Relaxed surfaces of YIrAl (Pnma)

Miller indices refer to the conventional cell with roughly a = 6.8 Å, b = 4.2 Å, c = 7.9 Å. A slab's termination, or an adsorbate's site, needn't be the most stable one. Unless it was free, the lattice is the bulk crystal's, which may come from another functional.

A (101) slab (8 Al, 8 Ir and 8 Y atoms), relaxed in RPBE:
24
Lattice="4.2738 0 0 0 10.5766 0 0 0 24.2142" pbc="T T F"
Y 3.205 10.083 7.692
Ir 1.068 7.971 7.86
Y 1.068 5.152 7.987
Al 3.205 2.661 8.479
Ir 1.068 1.234 8.863
Al 3.205 7.292 9.034
Ir 3.205 4.774 9.93
Al 1.068 9.364 9.917
Al 1.068 3.269 10.527
Y 3.205 0.951 11.001
Y 1.068 6.506 11.322
Ir 3.205 8.612 11.312
Ir 1.068 1.964 12.902
Y 3.205 4.071 12.892
Y 1.068 9.626 13.213
Al 3.205 7.307 13.687
Al 3.205 1.213 14.297
Ir 1.068 5.803 14.284
Al 1.068 3.285 15.18
Ir 3.205 9.343 15.351
Al 1.068 7.915 15.735
Y 3.205 5.425 16.228
Ir 3.205 2.606 16.354
Y 1.068 0.493 16.522

A (101) slab with H added as an adsorbate (16 Al, 1 H, 16 Ir and 16 Y atoms), relaxed in RPBE with the first 24 atoms held:
49
Lattice="8.5475 0 0 0 10.5766 0 0 0 24.2142" pbc="T T F"
Y 3.205 10.083 6.442
Y 7.479 10.083 6.442
Ir 1.068 7.971 6.61
Ir 5.342 7.971 6.61
Y 1.068 5.152 6.737
Y 5.342 5.152 6.737
Al 3.205 2.661 7.229
Al 7.479 2.661 7.229
Ir 1.068 1.234 7.613
Ir 5.342 1.234 7.613
Al 3.205 7.292 7.784
Al 7.479 7.292 7.784
Ir 3.205 4.774 8.68
Ir 7.479 4.774 8.68
Al 1.068 9.364 8.667
Al 5.342 9.364 8.667
Al 1.068 3.269 9.277
Al 5.342 3.269 9.277
Y 3.205 0.951 9.751
Y 7.479 0.951 9.751
Y 1.068 6.506 10.072
Y 5.342 6.506 10.072
Ir 3.205 8.612 10.062
Ir 7.479 8.612 10.062
Ir 1.048 1.951 11.637
Ir 5.361 1.952 11.636
Y 3.204 4.067 11.668
Y 7.48 4.071 11.656
Y 1.064 9.617 11.957
Y 5.344 9.616 11.959
Al 3.203 7.301 12.434
Al 7.478 7.312 12.435
Al 3.205 1.216 13.017
Al 7.478 1.178 13.036
Ir 1.067 5.829 13.034
Ir 5.342 5.832 13.033
Al 1.088 3.297 13.918
Al 5.324 3.299 13.914
Ir 7.475 9.331 14.125
Ir 3.201 9.357 14.067
Al 1.071 7.933 14.499
Al 5.332 7.933 14.5
Ir 7.479 2.604 15.047
Y 3.205 5.4 14.975
Y 7.477 5.437 14.965
Ir 3.209 2.57 15.127
Y 1.086 0.5 15.288
Y 5.321 0.501 15.29
H 3.224 1.786 16.623

A (101) slab with H added as an adsorbate (16 Al, 1 H, 16 Ir and 16 Y atoms), relaxed in RPBE with the first 24 atoms held:
49
Lattice="8.5475 0 0 0 10.5766 0 0 0 24.2142" pbc="T T F"
Y 3.205 10.083 6.442
Y 7.479 10.083 6.442
Ir 1.068 7.971 6.61
Ir 5.342 7.971 6.61
Y 1.068 5.152 6.737
Y 5.342 5.152 6.737
Al 3.205 2.661 7.229
Al 7.479 2.661 7.229
Ir 1.068 1.234 7.613
Ir 5.342 1.234 7.613
Al 3.205 7.292 7.784
Al 7.479 7.292 7.784
Ir 3.205 4.774 8.68
Ir 7.479 4.774 8.68
Al 1.068 9.364 8.667
Al 5.342 9.364 8.667
Al 1.068 3.269 9.277
Al 5.342 3.269 9.277
Y 3.205 0.951 9.751
Y 7.479 0.951 9.751
Y 1.068 6.506 10.072
Y 5.342 6.506 10.072
Ir 3.205 8.612 10.062
Ir 7.479 8.612 10.062
Ir 1.064 1.964 11.644
Ir 5.347 1.964 11.644
Y 3.205 4.073 11.655
Y 7.479 4.077 11.66
Y 1.07 9.613 11.953
Y 5.341 9.613 11.953
Al 3.205 7.301 12.435
Al 7.479 7.313 12.445
Al 3.205 1.196 13.024
Al 7.479 1.194 13.018
Ir 1.071 5.821 13.05
Ir 5.339 5.821 13.05
Al 1.097 3.312 13.924
Al 5.314 3.312 13.924
Ir 3.205 9.339 14.105
Ir 7.479 9.361 14.098
Al 1.055 7.939 14.489
Al 5.356 7.939 14.489
Ir 7.479 2.603 15.037
Y 7.479 5.424 14.976
Y 3.205 5.482 15.038
Y 1.129 0.539 15.25
Y 5.282 0.539 15.25
Ir 3.205 2.696 15.194
H 3.205 3.523 16.657

A (101) slab with CO added as an adsorbate (16 Al, 1 C, 16 Ir, 1 O and 16 Y atoms), relaxed in RPBE with the first 24 atoms held:
50
Lattice="8.5475 0 0 0 10.5766 0 0 0 24.2142" pbc="T T F"
Y 3.205 10.083 6.442
Y 7.479 10.083 6.442
Ir 1.068 7.971 6.61
Ir 5.342 7.971 6.61
Y 1.068 5.152 6.737
Y 5.342 5.152 6.737
Al 3.205 2.661 7.229
Al 7.479 2.661 7.229
Ir 1.068 1.234 7.613
Ir 5.342 1.234 7.613
Al 3.205 7.292 7.784
Al 7.479 7.292 7.784
Ir 3.205 4.774 8.68
Ir 7.479 4.774 8.68
Al 1.068 9.364 8.667
Al 5.342 9.364 8.667
Al 1.068 3.269 9.277
Al 5.342 3.269 9.277
Y 3.205 0.951 9.751
Y 7.479 0.951 9.751
Y 1.068 6.506 10.072
Y 5.342 6.506 10.072
Ir 3.205 8.612 10.062
Ir 7.479 8.612 10.062
Ir 1.056 1.962 11.644
Ir 5.354 1.963 11.644
Y 7.479 4.06 11.647
Y 3.205 4.071 11.661
Y 1.079 9.626 11.952
Y 5.331 9.627 11.952
Al 3.205 7.31 12.444
Al 7.479 7.299 12.427
Al 7.479 1.194 13.028
Ir 1.074 5.794 13.046
Ir 5.337 5.794 13.046
Al 3.205 1.22 13.051
Al 1.09 3.282 13.931
Al 5.321 3.282 13.93
Ir 7.479 9.335 14.079
Ir 3.205 9.367 14.104
Al 1.077 7.92 14.469
Al 5.333 7.92 14.468
Y 7.479 5.432 14.954
Y 3.205 5.466 15.007
Ir 7.479 2.583 15.078
Y 1.069 0.48 15.266
Y 5.342 0.481 15.266
Ir 3.206 2.622 15.303
C 3.222 2.947 17.15
O 3.232 3.14 18.315

A (101) slab (12 Al, 12 Ir and 12 Y atoms), relaxed in r2SCAN:
36
Lattice="4.219 0 0 0 10.4716 0 0 0 29.3183" pbc="T T F"
Y 3.164 9.979 7.696
Ir 1.055 7.89 7.886
Y 1.055 5.111 7.963
Al 3.164 2.629 8.488
Ir 1.055 1.209 8.87
Al 3.164 7.231 9.039
Ir 3.164 4.723 9.901
Al 1.055 9.262 9.916
Al 1.055 3.231 10.473
Y 3.164 0.931 10.978
Y 1.055 6.431 11.273
Ir 3.164 8.546 11.309
Y 3.164 4.017 12.819
Ir 1.055 1.95 12.864
Y 1.055 9.527 13.172
Al 3.164 7.217 13.618
Ir 1.055 5.737 14.078
Al 3.164 1.255 14.254
Al 1.055 3.254 15.064
Ir 3.164 9.244 15.241
Al 1.055 7.764 15.7
Y 3.164 5.454 16.146
Y 1.055 0.492 16.5
Ir 3.164 2.56 16.454
Ir 1.055 6.435 18.009
Y 3.164 8.55 18.046
Y 1.055 3.578 18.34
Al 3.164 1.279 18.845
Al 3.164 5.719 19.402
Ir 1.055 10.259 19.418
Al 1.055 7.75 20.279
Ir 3.164 3.301 20.448
Al 1.055 1.88 20.83
Ir 3.164 7.092 21.433
Y 3.164 9.87 21.355
Y 1.055 5.002 21.623

A (210) slab (16 Al, 16 Ir and 16 Y atoms), relaxed in r2SCAN:
48
Lattice="7.9013 0 0 0 10.8823 0 0 0 24.8401" pbc="T T F"
Ir 2.936 2.572 7.936
Y 1.457 5.056 7.907
Ir 1.014 8.013 7.936
Y 2.493 10.497 7.907
Al 0.522 2.124 8.455
Al 3.428 7.565 8.455
Al 4.536 4.416 8.563
Al 7.316 9.857 8.563
Y 5.382 1.478 8.953
Y 6.47 6.919 8.953
Ir 6.986 4.03 9.169
Ir 4.866 9.471 9.169
Ir 0.894 0.34 10.18
Ir 3.057 5.781 10.18
Y 2.569 2.858 10.619
Y 1.382 8.299 10.619
Al 0.495 5.217 10.967
Al 3.456 10.658 10.967
Al 7.421 2.412 11.162
Al 4.431 7.853 11.162
Y 5.412 4.763 11.635
Y 6.44 10.204 11.635
Ir 4.889 1.795 11.845
Ir 6.963 7.236 11.845
Ir 0.939 3.646 12.995
Ir 3.012 9.088 12.995
Y 1.462 0.679 13.205
Y 2.489 6.12 13.205
Al 3.471 3.029 13.678
Al 0.48 8.47 13.678
Al 4.446 0.224 13.873
Al 7.406 5.666 13.873
Y 6.519 2.584 14.221
Y 5.332 8.025 14.221
Ir 4.844 5.101 14.66
Ir 7.008 10.542 14.66
Ir 3.035 1.411 15.671
Ir 0.916 6.852 15.671
Y 1.431 3.963 15.887
Y 2.52 9.404 15.887
Al 0.585 1.025 16.277
Al 3.365 6.467 16.277
Al 4.473 3.317 16.385
Al 7.379 8.758 16.385
Y 5.408 0.385 16.933
Ir 6.887 2.869 16.904
Y 6.444 5.826 16.933
Ir 4.965 8.311 16.904

A (100) slab (8 Al, 8 Ir and 8 Y atoms), relaxed in r2SCAN:
24
Lattice="4.219 0 0 0 7.9013 0 0 0 28.6165" pbc="T T F"
Y 1.055 5.423 7.812
Al 1.055 0.57 8.527
Ir 3.164 6.918 8.981
Ir 1.055 3.066 9.343
Al 3.164 4.429 9.883
Y 3.164 1.485 10.618
Y 1.055 6.485 11.087
Al 1.055 3.459 11.827
Ir 3.164 4.88 12.46
Ir 1.055 0.929 12.722
Al 3.164 7.423 13.353
Y 3.164 2.518 14.095
Y 1.055 5.383 14.521
Al 1.055 0.478 15.264
Ir 3.164 6.972 15.895
Ir 1.055 3.022 16.156
Al 3.164 4.442 16.79
Y 3.164 1.416 17.529
Y 1.055 6.416 17.999
Al 1.055 3.472 18.734
Ir 3.164 4.835 19.274
Ir 1.055 0.983 19.636
Al 3.164 7.331 20.089
Y 3.164 2.478 20.804

A (112) slab (16 Al, 16 Ir and 16 Y atoms), relaxed in r2SCAN:
48
Lattice="8.0638 0 0 -3.6489 10.6836 0 0 0 24.7036" pbc="T T F"
Al 1.133 7.162 7.812
Ir 2.491 2.563 7.968
Y 4.672 4.417 7.997
Ir -0.502 5.288 7.988
Y 3.203 9.494 8.223
Al 2.032 0.119 8.379
Al 4.569 1.246 8.481
Y -0.32 2.436 8.583
Y -1.862 7.547 8.754
Ir 0.459 9.468 8.901
Ir 3.333 6.78 9.026
Al 1.73 4.723 9.081
Ir 0.288 0.116 10.242
Al -1.032 4.939 10.341
Ir 5.456 2.868 10.393
Y 2.567 2.086 10.672
Y 1.12 7.28 10.868
Al 4.146 8.342 11.006
Al -1.166 9.59 11.01
Y 5.518 0.007 11.226
Y 4.026 5.198 11.449
Ir 1.141 4.416 11.617
Ir -1.757 7.113 11.629
Al -0.47 2.334 11.723
Al 4.885 2.506 12.98
Ir 3.274 0.424 13.087
Ir 2.523 8.41 13.075
Y -3.26 10.326 13.254
Y -1.103 4.833 13.477
Al 1.932 5.933 13.694
Al 4.683 7.182 13.697
Y -0.354 8.243 13.836
Y 1.847 2.754 14.031
Ir 7.022 1.972 14.311
Al 1.798 10.585 14.363
Ir 4.127 4.725 14.462
Al 2.685 0.117 15.622
Ir -2.567 8.744 15.677
Ir 0.307 6.056 15.803
Y 2.628 7.977 15.95
Y 4.735 2.404 16.12
Al -0.154 3.594 16.223
Al 2.383 4.721 16.324
Y 5.627 6.03 16.481
Y 7.807 0.423 16.707
Ir 1.924 2.278 16.735
Ir 1.268 10.236 16.715
Al -0.367 8.362 16.891
